Relaxed structures from a DFT study of these cases:
- the reaction C2H5S* → C2H4 + S* + H* at a full inhibitor layer of ethanethiol (bound by EtSH + OH* → C2H5S* + H2O; 4.5 per nm²) on amorphous Al2O3 with 7.2 OH per nm²
- the reaction C2H5S* + H* → EtSH at a full inhibitor layer of ethanethiol (bound by EtSH + OH* → C2H5S* + H2O; 4.5 per nm²) on amorphous Al2O3 with 7.2 OH per nm²

They can include metastable forms and reference structures, such as a clean host or a free molecule. Learned potentials proposed many of the starting structures, and made any amorphous part.

A slab (Al36C8H28O56S4), relaxed in r2SCAN+rVV10 with the first 52 atoms held:
132
Lattice="10.3634 0 0 -0.0736 10.699 0 0 0 30" pbc="T T F"
H 0.559 4.656 6
H 9.607 0.713 6.199
H 5.632 10.403 6.731
O 0.467 5.129 6.829
O 9.748 10.666 6.761
H 9.216 6.821 7.071
O 5.081 10.394 7.52
H 5.85 3.325 7.611
H 1.074 0.032 7.696
O 8.667 6.339 7.703
O 9.895 2.857 7.856
O 7.309 9.059 7.923
O 7.394 1.112 8.008
O 5.21 2.731 8.013
O 2.407 3.369 8.13
Al 9.449 4.684 8.081
Al 1.776 5.05 8.104
O 2.843 6.349 8.106
Al 8.641 10.293 8.097
O 1.708 0.529 8.281
Al 1.059 2.227 8.485
Al 5.694 1.061 8.626
O 7.882 4.029 8.639
O 9.609 8.793 8.656
Al 8.473 2.212 8.85
Al 5.698 9.097 8.78
Al 8.071 7.672 8.858
O 3.776 9.044 9.201
Al 3.864 3.176 9.336
O 0.419 4.942 9.326
O 9.387 0.712 9.424
Al 3.141 7.388 9.432
O 4.031 1.361 9.509
O 6.329 7.542 9.528
Al 2.936 10.63 9.5
O 5.972 10.427 9.972
Al 6.879 4.149 10.114
O 0.801 2.328 10.245
O 5.134 4.168 10.174
Al 10.305 8.272 10.16
O 1.593 7.613 10.329
O 9.011 7.104 10.36
O 7.605 2.534 10.503
O 2.728 4.054 10.619
Al 0.226 0.58 10.739
O 4.096 6.629 10.674
Al 0.954 4.024 10.781
O 1.936 10.629 10.955
O 7.274 5.504 11.122
Al 5.875 6.843 11.183
O 9.971 9.604 11.252
Al 4.009 4.947 11.604
Al 8.879 5.92 11.692
Al 5.889 10.114 11.653
O 10.059 4.579 11.923
Al 8.041 1.844 12.085
Al 2.004 7.254 12.067
O 9.74 1.274 12.238
O 6.408 8.457 12.189
O 6.867 0.612 12.553
O 2.503 5.659 12.59
O 5.23 5.988 12.621
O 4.44 10.505 12.631
O 4.536 3.575 12.726
O 0.34 7.453 12.72
Al 2.584 10.433 12.68
Al 10.108 9.131 12.895
O 2.792 8.547 13.011
O 7.642 3.177 13.119
O 2.384 1.391 13.372
O 8.62 5.922 13.498
O 0.911 10.2 13.566
Al 0.393 1.202 13.777
Al 3.54 2.608 13.83
Al 6.038 3.378 13.754
Al 9.699 4.345 13.799
Al 7.112 8.511 13.886
O 8.857 8.557 13.946
Al 5.595 0.382 14.018
O 0.438 2.969 14.058
Al 2.275 5.34 14.331
Al 5.147 6.148 14.324
O 5.126 1.985 14.47
O 0.562 5.544 14.549
Al 9.89 7.017 14.472
H 1.268 3.248 14.56
O 6.773 10.029 14.729
O 2.742 3.775 14.818
O 6.483 7.165 14.794
Al 2.908 8.289 14.777
O 6.046 4.73 14.908
O 3.511 6.596 14.907
O 9.504 0.983 15.062
Al 7.637 5.582 15.088
O 8.668 4.102 15.282
Al 8.097 0.109 15.804
H 2.482 0.985 15.826
S 4.092 9.938 15.755
O 8.801 6.647 15.943
S 0.957 8.313 15.904
Al 8.905 2.527 16.076
O 7.466 1.604 16.398
H 8.541 7.464 16.448
C 2.995 0.404 16.592
H 4.614 1.777 17.05
H 1.787 6.272 16.963
H 2.177 10.494 17.1
C 1.242 7.149 17.311
H 5.896 7.792 17.318
S 8.518 9.313 17.411
C 3.771 1.292 17.544
S 0.081 3.029 17.604
H 0.247 6.819 17.603
H 3.095 2.065 17.914
H 6.31 10.179 17.925
H 0.188 0.647 18.049
H 2.954 8.201 18.131
C 6.205 8.053 18.333
C 6.93 9.385 18.345
H 4.153 0.718 18.389
C 1.966 7.854 18.44
C 0.124 1.539 18.676
H 6.843 7.254 18.716
H 1.39 8.71 18.795
H 8.366 1.389 19.029
H 5.312 8.101 18.962
H 1.053 1.61 19.247
H 2.098 7.159 19.272
H 7.193 9.681 19.361
C 9.292 1.442 19.605
H 9.364 0.545 20.227
H 9.237 2.316 20.257

A slab (Al36C8H30O56S5), relaxed in r2SCAN+rVV10 with the first 52 atoms held:
135
Lattice="10.3634 0 0 -0.0736 10.699 0 0 0 30" pbc="T T F"
H 0.559 4.656 6
H 9.607 0.713 6.199
H 5.632 10.403 6.731
O 0.467 5.129 6.829
O 9.748 10.666 6.761
H 9.216 6.821 7.071
O 5.081 10.394 7.52
H 5.85 3.325 7.611
H 1.074 0.032 7.696
O 8.667 6.339 7.703
O 9.895 2.857 7.856
O 7.309 9.059 7.923
O 7.394 1.112 8.008
O 5.21 2.731 8.013
O 2.407 3.369 8.13
Al 9.449 4.684 8.081
Al 1.776 5.05 8.104
O 2.843 6.349 8.106
Al 8.641 10.293 8.097
O 1.708 0.529 8.281
Al 1.059 2.227 8.485
Al 5.694 1.061 8.626
O 7.882 4.029 8.639
O 9.609 8.793 8.656
Al 8.473 2.212 8.85
Al 5.698 9.097 8.78
Al 8.071 7.672 8.858
O 3.776 9.044 9.201
Al 3.864 3.176 9.336
O 0.419 4.942 9.326
O 9.387 0.712 9.424
Al 3.141 7.388 9.432
O 4.031 1.361 9.509
O 6.329 7.542 9.528
Al 2.936 10.63 9.5
O 5.972 10.427 9.972
Al 6.879 4.149 10.114
O 0.801 2.328 10.245
O 5.134 4.168 10.174
Al 10.305 8.272 10.16
O 1.593 7.613 10.329
O 9.011 7.104 10.36
O 7.605 2.534 10.503
O 2.728 4.054 10.619
Al 0.226 0.58 10.739
O 4.096 6.629 10.674
Al 0.954 4.024 10.781
O 1.936 10.629 10.955
O 7.274 5.504 11.122
Al 5.875 6.843 11.183
O 9.971 9.604 11.252
Al 4.009 4.947 11.604
Al 8.933 5.953 11.7
Al 5.915 10.195 11.694
O 10.061 4.544 11.919
Al 8.085 1.857 12.074
Al 1.916 7.263 12.077
O 9.806 1.346 12.231
O 6.305 8.454 12.159
O 7.135 0.497 12.44
O 2.493 5.675 12.568
O 4.627 3.505 12.713
O 5.348 5.822 12.696
O 0.222 7.413 12.653
Al 2.537 10.401 12.698
O 4.436 10.565 12.737
Al 10.009 9.089 12.902
O 2.739 8.525 13.021
O 7.755 3.321 13.062
O 2.31 1.419 13.305
Al 6.222 4.182 13.276
O 8.51 5.894 13.421
O 0.859 10.151 13.539
Al 0.422 1.156 13.737
Al 3.51 2.621 13.765
Al 9.445 4.296 13.76
Al 6.946 8.619 13.878
O 8.71 8.555 13.957
O 0.243 2.882 14.304
Al 2.115 5.349 14.291
Al 5.108 0.093 14.434
O 0.388 5.482 14.516
Al 5.069 6.286 14.456
Al 9.588 6.899 14.504
H 1.159 3.239 14.59
O 4.881 1.866 14.74
O 2.613 3.763 14.682
O 5.952 7.646 14.848
Al 2.787 8.269 14.82
O 6.658 10.197 14.77
O 6.038 4.847 14.933
O 3.351 6.546 14.913
O 9.486 0.825 15.029
O 8.664 3.945 15.406
H 4.894 2.138 15.666
Al 8.106 0.003 15.78
Al 9.376 2.422 15.94
S 0.74 8.167 15.889
S 3.563 10.011 15.86
Al 7.465 5.039 16.035
O 8.454 6.536 15.957
H 8.229 7.348 16.485
O 7.787 1.608 16.554
H 1.119 5.975 16.883
H 7.275 2.014 17.266
C 1.004 6.984 17.281
H 5.854 9.417 17.284
S 8.27 9.221 17.439
S 0.521 2.713 17.533
H 3.119 7.332 17.641
H 0.361 0.293 17.718
H 0.06 7.011 17.827
S 6.671 4.508 18.029
C 6.563 9.422 18.113
C 2.164 7.387 18.168
C 0.549 1.103 18.424
H 2.042 8.405 18.541
H 6.228 7.334 18.577
H 6.516 10.393 18.612
H 8.999 4.472 18.722
H 1.575 0.989 18.777
H 8.244 6.054 19.008
H 2.217 6.705 19.019
C 8.104 4.974 19.096
C 6.231 8.303 19.082
H 8.906 1.164 19.224
H 5.235 8.463 19.502
C 9.933 1.059 19.581
H 6.947 8.264 19.906
H 10.007 0.104 20.107
H 10.13 1.867 20.288
C 7.83 4.583 20.535
H 7.696 3.503 20.625
H 6.929 5.07 20.912
H 8.672 4.875 21.168
